Relaxed point defects in InV3O9 (C2/c)

Each is one defect in a periodic cell, named by the atoms that it adds and removes. Nearby atoms may have rearranged, and its site needn't be the most stable one. Unless it was free, the lattice is the bulk crystal's, which may come from another functional.

One interstitial Ag atom (AgIn6O54V18, net moment 1 μB), relaxed in r2SCAN with the lattice free:
79
Lattice="6.137 0.0778 -8.3492 14.4937 0.0348 -0.0355 21.7146 -10.595 0.028" pbc="T T T"
O 27.935 -3.515 -8.338
In 17.11 -1.632 -8.209
O 6.225 -0.008 -8.073
O 25.695 -6.637 -7.8
O 18.654 -2.916 -7.492
O 33.168 -9.562 -7.319
O 31.695 -6.888 -7.298
O 22.79 -6.258 -7.187
V 21.149 -6.427 -7.056
O 13.222 -1.078 -7.022
O 24.652 -3.868 -6.926
V 13.996 -2.655 -6.884
O 15.647 -2.505 -6.918
O 30.198 -9.407 -6.828
O 17.614 -0.188 -6.7
V 28.591 -9.81 -6.573
O 27.569 -8.28 -6.564
O 20.422 -4.895 -6.579
V 26.223 -7.254 -6.283
V 11.884 -0.175 -6.306
V 19.123 -3.783 -6.165
O 10.534 -1.263 -6.021
O 20.794 -7.594 -5.939
V 31.286 -6.157 -5.87
O 29.656 -5.842 -5.829
V 24.277 -2.799 -5.719
O 24.92 -8.216 -5.58
O 17.729 -4.716 -5.604
O 22.637 -2.627 -5.584
O 13.515 -3.417 -5.498
V 24.361 -9.878 -5.361
O 26.635 -6.014 -5.251
O 37.201 -9.893 -5.246
O 6.558 -0.136 -5.245
O 19.648 -2.777 -4.965
O 34.158 -10.137 -4.847
O 31.703 -7.211 -4.514
In 35.676 -8.785 -4.266
In 13.833 -5.164 -4.258
O 10.404 -3.415 -4.147
In 6.839 -1.845 -4.041
O 25.115 -10.448 -3.877
O 22.694 -7.439 -3.617
O 15.499 -4.245 -3.32
O 19.654 -7.679 -3.162
O 28.564 -6.919 -3.1
O 8.54 -0.924 -3.113
V 32.48 -7.685 -3.017
O 21.668 -3.52 -2.795
O 17.498 -2.352 -2.76
O 31.963 -9.325 -2.676
O 12.554 -4.391 -2.705
V 10.919 -4.152 -2.637
O 24.583 -5.68 -2.503
O 5.502 -1.106 -2.536
V 3.859 -0.857 -2.532
O 35.917 -9.742 -2.344
V 23.28 -6.806 -2.204
V 16.05 -3.184 -2.163
V 30.651 -10.327 -2.013
O 14.854 -1.959 -1.846
O 29.258 -9.289 -1.746
V 28.301 -7.799 -1.723
O 17.562 -6.723 -1.73
O 26.691 -8.156 -1.558
O 21.898 -5.981 -1.441
O 19.535 -4.468 -1.392
V 21.186 -4.348 -1.447
O 10.52 -3.182 -1.363
V 13.971 -0.48 -1.325
O 23.737 -8.009 -1.165
O 12.351 -0.822 -1.202
O 3.409 -0.094 -1.131
Ag 20.531 -8.097 -0.956
O 16.497 -4.021 -0.792
O 9.463 -0.39 -0.619
O 28.837 -6.882 -0.32
In 18.03 -5.336 -0.127
In 25.349 -8.84 -0.019

One interstitial H atom (HIn4O36V12, net moment 1 μB), relaxed in r2SCAN with the lattice free:
53
Lattice="7.2 3.629 0.0095 1.1235 -3.6083 8.3812 12.1079 0.049 -16.7338" pbc="T T T"
V 12.686 0.735 -15.269
O 14.335 0.916 -15.348
O 12.241 -0.186 -13.957
O 16.248 3.559 -12.583
In 12.626 -1.715 -12.53
O 14.187 -0.504 -11.714
O 11.25 -0.865 -11.103
V 9.604 -0.667 -11.05
O 15.996 1.405 -10.752
V 14.681 0.318 -10.368
O 9.207 0.394 -9.843
O 13.308 1.291 -9.749
O 15.163 -0.746 -9.2
H 11.996 0.623 -8.427
O 11.306 0.666 -7.741
O 17.201 -0.208 -7.002
O 8.352 0.932 -6.951
V 6.7 0.772 -6.86
O 13.041 -1.301 -6.791
V 11.709 -0.293 -6.184
O 10.337 -1.332 -5.793
V 16.783 0.711 -5.691
O 6.298 -0.218 -5.601
O 15.134 0.889 -5.608
O 12.155 0.786 -5.007
In 13.833 1.793 -4.184
O 3.073 0.033 -4.147
O 8.261 -0.778 -3.331
O 5.286 -0.983 -2.764
O 14.221 0.146 -2.81
V 3.641 -0.783 -2.694
O 10.034 1.276 -2.632
V 8.684 0.269 -2.114
O 7.33 1.313 -1.752
V 13.789 -0.657 -1.432
O 3.239 0.122 -1.37
O 12.141 -0.771 -1.331
O 9.134 -0.563 -0.75
O 7.216 -3.48 -0.008
In 10.743 -1.711 0.011
In 3.592 1.746 -0.009
O 7.174 3.548 -0.011
O 5.237 0.66 0.816
O 11.172 -0.214 1.475
O 7.074 -1.256 1.724
V 5.688 -0.241 2.128
O 4.352 -1.291 2.587
V 10.779 0.761 2.758
O 9.141 0.955 2.872
O 6.1 0.736 3.397
O 8.082 0.294 5.617
V 7.685 -0.714 6.871
O 6.043 -0.933 6.965
